Relaxed point defects in MgSe7Sb4 (P-3m1)

Each is one defect in a periodic cell, named by the atoms that it adds and removes. Nearby atoms may have rearranged, and its site needn't be the most stable one. Unless it was free, the lattice is the bulk crystal's, which may come from another functional.

One Se vacancy (Mg7Sb28Se48, charge +2), loosely relaxed in r2SCAN+rVV10:
83
Lattice="8.0275 6.952 0 10.0344 -3.476 0 2.0069 3.476 -22.5108" pbc="T T T"
Se 8.028 2.32 -21.02
Se 12.044 2.313 -21.015
Se 6.006 5.79 -21.026
Se 10.032 5.791 -21.032
Se 14.044 5.795 -21.024
Se 18.053 5.794 -21.018
Se 12.024 9.266 -21.017
Sb 10.015 1.166 -19.086
Sb 4.008 4.64 -19.08
Sb 8.019 4.641 -19.078
Sb 12.029 4.64 -19.088
Sb 16.04 4.638 -19.084
Sb 10.022 8.116 -19.066
Sb 14.039 8.118 -19.082
Se 12.034 0.021 -17.555
Se 6.047 3.492 -17.531
Se 10.023 3.516 -17.54
Se 14.04 3.501 -17.549
Se 7.998 6.963 -17.519
Se 12.043 6.972 -17.545
Se 16.038 6.974 -17.549
Se 4.048 2.305 -14.812
Se 12.03 2.326 -14.79
Se 18.054 5.769 -14.801
Se 14.046 5.756 -14.673
Se 8.235 2.207 -14.594
Se 5.85 5.662 -14.601
Se 10.026 5.96 -14.637
Sb 13.934 1.103 -13.258
Sb 10.049 8.228 -13.328
Sb 10.156 1.083 -13.248
Sb 6.068 1.119 -13.107
Sb 15.999 4.6 -13.102
Sb 12.054 4.693 -13.122
Sb 8.035 4.622 -12.936
Se 8.006 -0.015 -11.272
Se 14.046 3.492 -11.303
Se 12.074 6.947 -11.296
Se 6.036 3.483 -11.242
Se 9.998 3.47 -11.219
Se 8.023 6.93 -11.216
Sb 14.034 5.8 -9.583
Sb 7.975 2.348 -9.412
Sb 10.014 5.726 -9.396
Sb 6.069 5.826 -9.406
Sb 10.142 -1.115 -9.26
Sb 3.888 2.385 -9.269
Sb 12.015 2.191 -9.191
Se 5.809 1.264 -7.929
Se 12.044 4.459 -7.89
Se 16.219 4.762 -7.917
Se 8.02 4.662 -7.848
Se 2.015 1.141 -7.73
Se 9.994 1.16 -7.709
Se 14.052 1.176 -7.717
Se 4.022 -0.04 -4.97
Se 7.999 -0.017 -4.982
Se 12.045 -0.022 -4.957
Se 6.033 3.453 -4.965
Se 10.031 3.455 -4.968
Se 14.074 3.466 -4.995
Se 8.033 6.927 -4.96
Sb 6.025 -1.166 -3.433
Sb 10.037 -1.164 -3.433
Sb 4.031 2.31 -3.424
Sb 8.033 2.311 -3.433
Sb 12.051 2.313 -3.446
Sb 16.065 2.315 -3.431
Sb 10.045 5.786 -3.423
Se 8.039 -2.314 -1.487
Se 2.002 1.162 -1.499
Se 6.017 1.155 -1.493
Se 10.048 1.161 -1.496
Se 14.054 1.158 -1.494
Se 8.028 4.634 -1.49
Se 12.041 4.637 -1.481
Mg 4.009 -0.004 0.001
Mg 8.029 0.003 -0.002
Mg 12.043 0.004 -0.002
Mg 6.017 3.474 -0.001
Mg 10.032 3.476 -0.002
Mg 14.05 3.479 -0.002
Mg 8.024 6.949 0

One Se vacancy (Mg7Sb28Se48, charge -2), loosely relaxed in r2SCAN+rVV10:
83
Lattice="8.0275 6.952 0 10.0344 -3.476 0 2.0069 3.476 -22.5108" pbc="T T T"
Se 8.009 2.318 -21.043
Se 12.031 2.318 -21.047
Se 6.018 5.799 -21.037
Se 10.029 5.793 -21.04
Se 14.04 5.791 -21.029
Se 18.054 5.781 -21.041
Se 12.028 9.269 -21.039
Sb 10.019 1.174 -19.08
Sb 4 4.642 -19.081
Sb 8.011 4.636 -19.06
Sb 12.026 4.637 -19.059
Sb 16.038 4.648 -19.058
Sb 10.017 8.117 -19.064
Sb 14.03 8.115 -19.06
Se 12.034 0.036 -17.559
Se 6.002 3.512 -17.539
Se 10.024 3.483 -17.534
Se 14.039 3.509 -17.535
Se 8.015 6.973 -17.52
Se 12.028 6.972 -17.527
Se 16.039 6.994 -17.535
Se 3.948 2.32 -14.802
Se 18.038 5.821 -14.826
Se 12.081 2.24 -14.718
Se 7.961 2.339 -14.675
Se 10.038 5.632 -14.689
Se 5.971 5.727 -14.667
Se 14.06 5.805 -14.653
Sb 14.019 1.121 -13.293
Sb 9.971 8.541 -13.243
Sb 10.469 0.833 -13.116
Sb 6.172 1.141 -13.126
Sb 8.107 4.538 -13.14
Sb 11.943 4.748 -13.055
Sb 15.933 4.56 -13.008
Se 8 0.019 -11.344
Se 14.088 3.448 -11.327
Se 10.09 3.47 -11.271
Se 6.04 3.45 -11.172
Se 7.987 6.977 -11.191
Se 11.984 6.953 -11.243
Sb 10.12 5.672 -9.455
Sb 6.15 5.862 -9.51
Sb 7.877 2.332 -9.391
Sb 3.568 2.638 -9.397
Sb 13.967 5.886 -9.372
Sb 12.096 1.879 -9.273
Sb 10.054 -1.136 -9.222
Se 8.008 4.615 -7.852
Se 6.083 1.137 -7.84
Se 1.96 1.232 -7.785
Se 16.097 4.692 -7.844
Se 12.033 4.791 -7.824
Se 10.092 1.148 -7.709
Se 14.069 1.125 -7.689
Se 4.021 -0.008 -4.983
Se 8.042 -0.037 -4.977
Se 12.046 -0.037 -4.955
Se 6.034 3.432 -4.979
Se 10.044 3.456 -4.988
Se 14.053 3.454 -4.994
Se 8.032 6.915 -4.986
Sb 6.035 -1.157 -3.456
Sb 8.045 2.311 -3.456
Sb 16.068 2.305 -3.462
Sb 10.047 5.791 -3.458
Sb 10.045 -1.168 -3.438
Sb 4.023 2.3 -3.434
Sb 12.053 2.31 -3.447
Se 8.025 -2.325 -1.48
Se 2.013 1.156 -1.47
Se 6.034 1.156 -1.474
Se 10.045 1.157 -1.478
Se 14.053 1.168 -1.475
Se 8.031 4.635 -1.489
Se 12.044 4.632 -1.477
Mg 4.012 0.001 -0.006
Mg 8.026 -0.003 -0.002
Mg 12.042 0.001 -0.003
Mg 6.023 3.476 -0.005
Mg 10.032 3.475 -0.003
Mg 14.043 3.474 0
Mg 18.056 3.474 -0.004

One Se vacancy (Mg7Sb28Se48, charge +1, atomic moments summing to 0.5 μB), relaxed in r2SCAN+rVV10:
83
Lattice="8.0275 6.952 0 10.0344 -3.476 0 2.0069 3.476 -22.5108" pbc="T T T"
Se 8.028 2.32 -21.025
Se 12.041 2.317 -21.022
Se 6.012 5.791 -21.029
Se 10.031 5.794 -21.034
Se 14.045 5.795 -21.029
Se 18.056 5.797 -21.025
Se 12.031 9.269 -21.024
Sb 10.016 1.169 -19.08
Sb 4.007 4.641 -19.08
Sb 8.018 4.642 -19.078
Sb 12.03 4.642 -19.084
Sb 16.042 4.642 -19.083
Sb 10.022 8.116 -19.07
Sb 14.036 8.12 -19.08
Se 12.037 0.025 -17.556
Se 6.037 3.498 -17.537
Se 10.028 3.514 -17.54
Se 14.045 3.503 -17.55
Se 8.006 6.971 -17.53
Se 12.041 6.976 -17.546
Se 16.043 6.979 -17.546
Se 4.036 2.307 -14.776
Se 12.045 2.308 -14.765
Se 18.061 5.78 -14.775
Se 14.04 5.758 -14.669
Se 8.177 2.252 -14.599
Se 5.894 5.677 -14.596
Se 10.023 5.894 -14.629
Sb 10.049 8.232 -13.277
Sb 10.158 1.085 -13.212
Sb 13.915 1.088 -13.192
Sb 6.059 1.128 -13.095
Sb 16.009 4.592 -13.104
Sb 12.044 4.681 -13.114
Sb 8.024 4.625 -12.983
Se 8.018 -0.002 -11.273
Se 14.053 3.47 -11.3
Se 12.057 6.95 -11.298
Se 6.024 3.47 -11.243
Se 10.012 3.472 -11.22
Se 8.018 6.952 -11.219
Sb 14.044 5.794 -9.535
Sb 7.985 2.341 -9.421
Sb 10.023 5.738 -9.404
Sb 6.061 5.831 -9.409
Sb 10.164 -1.097 -9.329
Sb 3.884 2.383 -9.306
Sb 12.018 2.193 -9.241
Se 5.868 1.217 -7.92
Se 12.045 4.529 -7.888
Se 16.175 4.747 -7.921
Se 1.998 1.161 -7.755
Se 8.028 4.663 -7.847
Se 10.007 1.162 -7.744
Se 14.044 1.168 -7.746
Se 4.016 -0.038 -4.97
Se 8.007 -0.024 -4.975
Se 12.042 -0.027 -4.956
Se 6.028 3.446 -4.968
Se 10.033 3.45 -4.966
Se 14.066 3.458 -4.985
Se 8.029 6.923 -4.962
Sb 6.025 -1.168 -3.434
Sb 10.037 -1.166 -3.434
Sb 4.028 2.307 -3.429
Sb 8.035 2.308 -3.434
Sb 12.054 2.311 -3.443
Sb 16.063 2.309 -3.434
Sb 10.043 5.784 -3.428
Se 8.033 -2.316 -1.485
Se 2.004 1.158 -1.491
Se 6.017 1.154 -1.488
Se 10.042 1.158 -1.489
Se 14.05 1.155 -1.487
Se 8.027 4.633 -1.485
Se 12.041 4.633 -1.48
Mg 4.011 -0.003 0
Mg 8.027 0.003 -0.002
Mg 12.042 0.001 -0.002
Mg 6.017 3.474 -0.001
Mg 10.032 3.476 -0.002
Mg 14.049 3.477 -0.002
Mg 18.058 3.474 -0.001

One Se vacancy (Mg7Sb28Se48, charge -1, atomic moments summing to 0.5 μB), loosely relaxed in r2SCAN+rVV10:
83
Lattice="8.0275 6.952 0 10.0344 -3.476 0 2.0069 3.476 -22.5108" pbc="T T T"
Se 8.021 2.319 -21.037
Se 12.043 2.312 -21.034
Se 6.02 5.799 -21.038
Se 10.037 5.794 -21.041
Se 14.045 5.791 -21.036
Se 18.061 5.797 -21.036
Se 12.029 9.269 -21.034
Sb 10.016 1.172 -19.074
Sb 4.005 4.645 -19.077
Sb 8.015 4.644 -19.062
Sb 12.029 4.645 -19.07
Sb 16.039 4.64 -19.068
Sb 10.02 8.114 -19.068
Sb 14.04 8.115 -19.069
Se 12.039 0.036 -17.566
Se 6.034 3.498 -17.539
Se 10.027 3.516 -17.536
Se 14.048 3.508 -17.542
Se 8.006 6.974 -17.526
Se 12.038 6.971 -17.543
Se 16.043 6.989 -17.543
Se 3.992 2.309 -14.83
Se 12.032 2.3 -14.786
Se 18.055 5.806 -14.829
Se 14.057 5.788 -14.67
Se 8.159 2.256 -14.595
Se 5.914 5.646 -14.618
Se 10.025 5.874 -14.617
Sb 13.841 1.07 -13.25
Sb 10.033 8.364 -13.315
Sb 10.282 0.99 -13.21
Sb 6.148 1.103 -13.087
Sb 15.939 4.527 -13.061
Sb 8.036 4.596 -13.001
Sb 12.004 4.761 -13.043
Se 8.009 0.001 -11.337
Se 14.058 3.445 -11.346
Se 10.077 3.481 -11.251
Se 12.03 6.967 -11.299
Se 6.048 3.452 -11.223
Se 7.981 6.95 -11.221
Sb 6.117 5.871 -9.476
Sb 7.872 2.303 -9.414
Sb 3.546 2.629 -9.394
Sb 10.115 5.668 -9.431
Sb 13.988 5.858 -9.357
Sb 12.075 1.926 -9.282
Sb 10.134 -1.083 -9.24
Se 6.07 1.133 -7.854
Se 8.029 4.645 -7.872
Se 16.104 4.69 -7.878
Se 1.973 1.225 -7.774
Se 12.029 4.741 -7.828
Se 10.082 1.147 -7.719
Se 14.059 1.128 -7.703
Se 4.023 -0.014 -4.97
Se 8.041 -0.042 -4.964
Se 6.035 3.434 -4.972
Se 10.04 3.452 -4.979
Se 14.055 3.45 -4.988
Se 8.033 6.915 -4.977
Se 12.047 -0.036 -4.945
Sb 16.068 2.302 -3.457
Sb 6.033 -1.161 -3.442
Sb 10.041 -1.172 -3.427
Sb 4.025 2.299 -3.428
Sb 8.048 2.307 -3.448
Sb 12.058 2.309 -3.446
Sb 10.047 5.791 -3.449
Se 8.029 -2.323 -1.478
Se 2.017 1.155 -1.473
Se 6.032 1.153 -1.474
Se 10.045 1.153 -1.479
Se 14.056 1.166 -1.478
Se 8.033 4.632 -1.487
Se 12.045 4.634 -1.477
Mg 4.014 -0.002 0
Mg 8.031 -0.003 0.001
Mg 12.045 0 0
Mg 6.024 3.477 0
Mg 10.035 3.476 -0.001
Mg 14.045 3.475 0.001
Mg 8.027 6.949 -0.001

One Mg vacancy (Mg6Sb28Se49, charge -2), loosely relaxed in r2SCAN+rVV10:
83
Lattice="8.0275 6.952 0 10.0344 -3.476 0 2.0069 3.476 -22.5108" pbc="T T T"
Mg 6.017 3.478 -22.508
Se 10.012 5.798 -21.055
Se 8.036 2.318 -21.047
Se 12.057 2.404 -20.976
Se 6.014 5.787 -21.048
Se 14.042 5.795 -21.011
Se 17.947 5.755 -20.966
Se 12.13 9.216 -20.968
Sb 12.051 4.528 -19.161
Sb 16.137 4.714 -19.151
Sb 13.926 8.163 -19.158
Sb 9.999 1.12 -19.077
Sb 8.021 4.637 -19.074
Sb 3.989 4.689 -19.076
Sb 10.071 8.113 -19.067
Se 6.009 3.534 -17.554
Se 10.002 3.479 -17.557
Se 8.067 6.964 -17.552
Se 12.044 0.027 -17.547
Se 13.954 3.455 -17.535
Se 16.144 6.924 -17.539
Se 12.031 7.065 -17.542
Se 4.012 2.301 -14.698
Se 8.025 2.288 -14.706
Se 12.03 2.285 -14.7
Se 6.019 5.774 -14.709
Se 10.039 5.767 -14.707
Se 14.049 5.77 -14.713
Se 18.069 5.76 -14.698
Sb 8.032 4.632 -13.153
Sb 12.048 4.633 -13.151
Sb 6.026 1.153 -13.144
Sb 10.039 1.157 -13.149
Sb 14.053 1.157 -13.149
Sb 16.059 4.634 -13.15
Sb 10.042 8.11 -13.149
Se 8.022 0.001 -11.256
Se 12.042 0.002 -11.255
Se 6.023 3.477 -11.26
Se 10.034 3.476 -11.256
Se 14.045 3.474 -11.252
Se 8.026 6.949 -11.257
Se 12.046 6.95 -11.257
Sb 10.026 -1.16 -9.364
Sb 4.008 2.318 -9.363
Sb 8.021 2.318 -9.361
Sb 12.036 2.319 -9.359
Sb 6.017 5.794 -9.365
Sb 10.028 5.795 -9.363
Sb 14.042 5.797 -9.369
Se 1.998 1.192 -7.815
Se 6.019 1.181 -7.801
Se 10.028 1.183 -7.807
Se 14.05 1.177 -7.805
Se 8.039 4.665 -7.813
Se 12.043 4.663 -7.807
Se 16.055 4.651 -7.815
Se 8.035 -0.11 -4.966
Se 3.92 0.026 -4.971
Se 11.996 -0.015 -4.956
Se 14.06 3.42 -4.955
Se 6.113 3.495 -4.978
Se 10.063 3.472 -4.953
Se 8.021 6.927 -4.967
Sb 9.995 -1.161 -3.442
Sb 3.927 2.239 -3.361
Sb 12.046 2.313 -3.437
Sb 16.078 2.261 -3.438
Sb 10.063 5.831 -3.436
Sb 6.138 -1.208 -3.35
Sb 8.014 2.427 -3.349
Se 7.936 -2.262 -1.546
Se 10.051 1.15 -1.457
Se 2.118 1.195 -1.546
Se 6.023 1.156 -1.503
Se 14.051 1.165 -1.464
Se 8.007 4.547 -1.537
Se 12.029 4.632 -1.461
Mg 8.034 -0.007 -0.001
Mg 12.04 -0.013 -0.002
Mg 6.02 3.489 -0.001
Mg 10.021 3.482 0
Mg 14.049 3.474 -0.004

One Sb vacancy (Mg7Sb27Se49, charge -3), relaxed in r2SCAN+rVV10:
83
Lattice="8.0275 6.952 0 10.0344 -3.476 0 2.0069 3.476 -22.5108" pbc="T T T"
Se 8.051 2.319 -20.972
Se 12.035 2.313 -20.994
Se 6.006 5.786 -20.979
Se 10.027 5.815 -20.985
Se 14.048 5.795 -21.042
Se 18.074 5.798 -20.997
Se 12.035 9.278 -20.997
Sb 10.037 1.169 -19.113
Sb 4.001 4.635 -19.114
Sb 8.023 4.644 -19.129
Sb 16.044 4.632 -19.103
Sb 12.029 4.653 -19.099
Sb 10.026 8.125 -19.113
Sb 14.054 8.121 -19.095
Se 6.027 3.49 -17.554
Se 10.05 3.513 -17.554
Se 8.013 6.993 -17.556
Se 12.048 0.026 -17.542
Se 14.055 3.507 -17.548
Se 12.044 6.975 -17.543
Se 16.05 6.987 -17.547
Se 4.023 2.291 -14.68
Se 8.031 2.289 -14.68
Se 12.044 2.293 -14.684
Se 6.022 5.769 -14.677
Se 10.034 5.772 -14.678
Se 14.053 5.771 -14.68
Se 18.069 5.771 -14.681
Sb 6.033 1.156 -13.122
Sb 10.045 1.157 -13.12
Sb 14.049 1.158 -13.122
Sb 8.037 4.635 -13.114
Sb 12.05 4.633 -13.115
Sb 16.062 4.631 -13.12
Sb 10.041 8.11 -13.121
Se 8.034 0.001 -11.231
Se 12.05 0.004 -11.242
Se 6.02 3.478 -11.232
Se 10.037 3.474 -11.245
Se 14.049 3.485 -11.248
Se 12.045 6.947 -11.233
Se 8.032 6.951 -11.239
Sb 10.031 -1.158 -9.323
Sb 4.002 2.317 -9.328
Sb 8.026 2.322 -9.331
Sb 12.035 2.319 -9.334
Sb 6.022 5.792 -9.325
Sb 10.031 5.795 -9.325
Sb 14.049 5.79 -9.328
Se 2.014 1.169 -7.773
Se 6.028 1.188 -7.782
Se 10.046 1.189 -7.779
Se 14.041 1.19 -7.78
Se 12.044 4.648 -7.777
Se 8.014 4.664 -7.777
Se 16.072 4.668 -7.775
Se 4.033 -0.085 -5.001
Se 12.064 -0.053 -4.972
Se 8.086 0.027 -4.991
Se 5.942 3.485 -4.994
Se 9.962 3.469 -4.979
Se 14.076 3.497 -4.966
Se 8.04 6.933 -4.976
Sb 5.997 -1.261 -3.481
Sb 10.151 -1.077 -3.514
Sb 8.116 2.344 -3.491
Sb 3.95 2.376 -3.488
Sb 15.949 2.381 -3.515
Sb 10.022 5.664 -3.527
Se 14.084 1.125 -1.485
Se 9.993 1.153 -1.48
Se 12.074 4.668 -1.476
Se 8.001 -2.342 -1.44
Se 1.987 1.196 -1.439
Se 6.011 1.159 -1.414
Se 8.082 4.634 -1.448
Mg 4.029 -0.027 -0.114
Mg 8.035 0.03 -0.114
Mg 12.04 0.042 -0.132
Mg 14.021 3.449 -0.13
Mg 5.995 3.473 -0.112
Mg 10.08 3.464 -0.133
Mg 8.026 6.956 -0.075

One Sb vacancy (Mg7Sb27Se49, charge -2, atomic moments summing to 0.7 μB), relaxed in r2SCAN+rVV10:
83
Lattice="8.0275 6.952 0 10.0344 -3.476 0 2.0069 3.476 -22.5108" pbc="T T T"
Se 14.045 5.788 -21.072
Se 8.045 2.316 -20.982
Se 12.031 2.308 -21.006
Se 6.002 5.778 -20.991
Se 10.022 5.81 -21.001
Se 18.07 5.793 -21.015
Se 12.032 9.271 -21.013
Sb 10.038 1.169 -19.113
Sb 3.999 4.631 -19.12
Sb 8.023 4.642 -19.14
Sb 16.046 4.631 -19.106
Sb 12.029 4.656 -19.105
Sb 10.023 8.124 -19.116
Sb 14.055 8.12 -19.095
Se 6.025 3.478 -17.559
Se 10.056 3.512 -17.557
Se 14.05 3.5 -17.553
Se 8.003 6.991 -17.556
Se 12.043 0.019 -17.541
Se 12.036 6.972 -17.543
Se 16.047 6.981 -17.544
Se 4.025 2.291 -14.681
Se 8.033 2.289 -14.683
Se 12.045 2.289 -14.683
Se 6.023 5.77 -14.68
Se 10.035 5.772 -14.681
Se 14.051 5.771 -14.68
Se 18.068 5.77 -14.684
Sb 6.034 1.156 -13.124
Sb 10.046 1.156 -13.122
Sb 14.051 1.16 -13.12
Sb 8.039 4.636 -13.117
Sb 12.05 4.635 -13.116
Sb 16.064 4.631 -13.122
Sb 10.042 8.111 -13.126
Se 8.032 -0.003 -11.227
Se 12.053 0.001 -11.244
Se 6.025 3.475 -11.229
Se 10.034 3.472 -11.244
Se 14.045 3.484 -11.249
Se 8.032 6.949 -11.237
Se 12.043 6.946 -11.231
Sb 10.028 -1.161 -9.327
Sb 4 2.315 -9.33
Sb 8.025 2.318 -9.331
Sb 12.035 2.314 -9.335
Sb 6.021 5.789 -9.333
Sb 10.031 5.792 -9.327
Sb 14.049 5.786 -9.329
Se 2.013 1.164 -7.777
Se 6.026 1.182 -7.783
Se 10.045 1.185 -7.778
Se 14.039 1.186 -7.782
Se 12.04 4.64 -7.776
Se 8.006 4.662 -7.783
Se 16.074 4.666 -7.781
Se 4.044 -0.08 -4.995
Se 8.099 0.037 -4.984
Se 5.937 3.495 -4.973
Se 9.954 3.475 -4.954
Se 8.046 6.946 -4.969
Se 12.078 -0.032 -4.943
Se 14.087 3.523 -4.949
Sb 5.996 -1.249 -3.467
Sb 10.153 -1.065 -3.502
Sb 8.115 2.344 -3.47
Sb 3.955 2.386 -3.466
Sb 15.955 2.394 -3.502
Sb 10.027 5.678 -3.517
Se 14.094 1.118 -1.499
Se 9.984 1.152 -1.489
Se 8.09 4.633 -1.462
Se 12.081 4.676 -1.491
Se 7.992 -2.339 -1.447
Se 1.985 1.204 -1.44
Se 6.011 1.16 -1.411
Mg 4.027 -0.032 -0.104
Mg 8.039 0.028 -0.101
Mg 12.042 0.046 -0.127
Mg 14.018 3.447 -0.126
Mg 5.994 3.477 -0.102
Mg 10.083 3.464 -0.132
Mg 8.025 6.956 -0.067

One interstitial Se atom (Mg7Sb28Se50, charge -2), relaxed in r2SCAN+rVV10:
85
Lattice="8.0275 6.952 0 10.0344 -3.476 0 2.0069 3.476 -22.5108" pbc="T T T"
Se 12.034 2.24 -21.095
Se 8.045 2.251 -21.113
Se 14.05 5.642 -21.143
Se 6.053 5.723 -21.12
Se 10.026 5.729 -21.09
Se 18.042 5.746 -21.102
Se 12.03 9.2 -21.119
Sb 3.99 4.534 -19.203
Sb 8.03 4.53 -19.174
Sb 16.045 4.569 -19.198
Sb 14.03 8.02 -19.22
Sb 10.043 1.103 -19.132
Sb 12.012 4.571 -19.139
Sb 10.038 8.048 -19.143
Se 6.013 3.293 -17.726
Se 14.022 3.417 -17.665
Se 16.042 6.909 -17.654
Se 12.084 -0.016 -17.627
Se 10.025 3.434 -17.595
Se 8.049 6.888 -17.649
Se 12.027 6.932 -17.637
Se 5.949 5.046 -15.19
Sb 16.021 4.5 -15.076
Se 13.761 6.011 -14.66
Se 18.33 6.095 -14.741
Se 8.04 2.284 -14.478
Se 12.029 2.448 -14.502
Se 9.992 5.866 -14.536
Se 3.928 2.36 -14.416
Sb 7.786 4.93 -13.206
Sb 14.155 1.322 -13.086
Sb 9.967 8.283 -12.958
Sb 6.053 1.198 -12.887
Sb 10.01 1.254 -12.941
Sb 11.944 4.71 -12.898
Se 16.252 3.792 -12.684
Se 8.04 0.007 -11.081
Se 12.099 0.099 -11.135
Se 6.003 3.551 -11.14
Se 9.983 3.559 -11.063
Se 12.008 7.009 -11.069
Se 13.791 3.5 -10.845
Se 8.303 6.92 -10.665
Sb 8.028 2.229 -9.278
Sb 10.058 -1.079 -9.176
Sb 4.021 2.393 -9.25
Sb 12.054 2.442 -9.155
Sb 6.079 5.816 -9.174
Sb 14.014 5.794 -9.154
Sb 10.031 5.843 -9.06
Se 5.958 1.228 -7.662
Se 14.089 1.187 -7.659
Se 16.112 4.686 -7.665
Se 9.806 1.19 -7.568
Se 2.034 1.302 -7.608
Se 7.985 4.671 -7.627
Se 12.296 4.574 -7.476
Se 4.024 -0.067 -5.009
Se 8.005 -0.075 -4.999
Se 12.04 -0.034 -5.015
Se 6.025 3.409 -5.005
Se 10.05 3.42 -5.016
Se 14.103 3.383 -4.982
Se 8.049 6.89 -5.002
Sb 6.049 -1.212 -3.473
Sb 10.05 -1.216 -3.491
Sb 4.028 2.269 -3.506
Sb 8.043 2.264 -3.489
Sb 12.064 2.272 -3.49
Sb 16.076 2.254 -3.467
Sb 10.059 5.737 -3.49
Se 8.037 -2.358 -1.521
Se 2.008 1.111 -1.518
Se 6.032 1.117 -1.534
Se 10.036 1.104 -1.526
Se 14.066 1.111 -1.536
Se 8.05 4.57 -1.499
Se 12.044 4.589 -1.494
Mg 4.027 -0.055 -0.087
Mg 8.035 -0.052 -0.083
Mg 12.051 -0.081 -0.093
Mg 6.028 3.429 -0.078
Mg 10.045 3.397 -0.086
Mg 14.047 3.407 -0.081
Mg 8.021 6.892 -0.088

One interstitial Se atom (Mg7Sb28Se50, charge -1, atomic moments summing to 0.7 μB), relaxed in r2SCAN+rVV10:
85
Lattice="8.0275 6.952 0 10.0344 -3.476 0 2.0069 3.476 -22.5108" pbc="T T T"
Se 8.048 2.287 -21.093
Se 12.041 2.282 -21.087
Se 14.053 5.703 -21.117
Se 6.083 5.773 -21.124
Se 10.04 5.766 -21.083
Se 18.047 5.776 -21.092
Se 12.036 9.237 -21.107
Sb 4.019 4.582 -19.216
Sb 8.032 4.576 -19.159
Sb 16.058 4.604 -19.204
Sb 10.06 8.074 -19.153
Sb 14.046 8.071 -19.189
Sb 10.058 1.141 -19.139
Sb 12.029 4.608 -19.127
Se 12.127 0.028 -17.655
Se 6.024 3.38 -17.685
Se 14.035 3.447 -17.65
Se 10.038 3.459 -17.589
Se 8.037 6.938 -17.639
Se 16.046 6.949 -17.647
Se 12.037 6.959 -17.614
Sb 16.058 4.585 -15.134
Se 10.334 -0.695 -15.009
Se 5.709 5.167 -15.024
Se 9.844 5.843 -14.634
Se 13.812 5.911 -14.606
Se 3.871 2.198 -14.466
Se 7.975 2.308 -14.505
Se 11.97 2.396 -14.478
Sb 7.71 4.913 -13.275
Sb 9.574 8.173 -13.256
Sb 13.913 1.037 -13.028
Sb 9.954 1.275 -13.014
Sb 5.973 1.156 -12.87
Sb 11.998 4.62 -12.773
Se 16.833 4.049 -12.744
Se 11.993 -0.005 -11.116
Se 5.954 3.503 -11.112
Se 10 3.512 -11.082
Se 13.918 3.458 -11.124
Se 7.998 -0.004 -11.037
Se 12.002 6.913 -11.016
Se 8.388 6.813 -10.548
Sb 8.011 2.181 -9.301
Sb 12.068 2.336 -9.318
Sb 4.015 2.366 -9.286
Sb 14.008 5.777 -9.266
Sb 10.061 -1.191 -9.123
Sb 6.149 5.806 -9.14
Sb 10.1 5.739 -8.887
Se 14.039 1.147 -7.709
Se 5.972 1.157 -7.714
Se 9.934 1.217 -7.656
Se 2.045 1.2 -7.555
Se 7.966 4.623 -7.553
Se 16.095 4.656 -7.633
Se 12.336 4.469 -7.522
Se 4.031 -0.062 -4.993
Se 8.031 -0.043 -4.986
Se 12.044 -0.03 -4.982
Se 6.017 3.426 -4.983
Se 10.061 3.438 -4.992
Se 14.101 3.4 -4.969
Se 8.043 6.903 -4.971
Sb 6.05 -1.192 -3.459
Sb 10.057 -1.191 -3.458
Sb 4.031 2.285 -3.478
Sb 8.046 2.282 -3.474
Sb 12.075 2.286 -3.46
Sb 10.059 5.753 -3.467
Sb 16.082 2.278 -3.442
Se 8.029 -2.344 -1.504
Se 2.007 1.134 -1.497
Se 6.042 1.132 -1.527
Se 10.041 1.125 -1.514
Se 14.06 1.123 -1.524
Se 8.059 4.597 -1.486
Se 12.057 4.612 -1.489
Mg 4.036 -0.025 -0.067
Mg 8.039 -0.024 -0.061
Mg 12.059 -0.044 -0.065
Mg 10.052 3.426 -0.06
Mg 14.049 3.432 -0.055
Mg 6.044 3.457 -0.062
Mg 8.024 6.921 -0.064
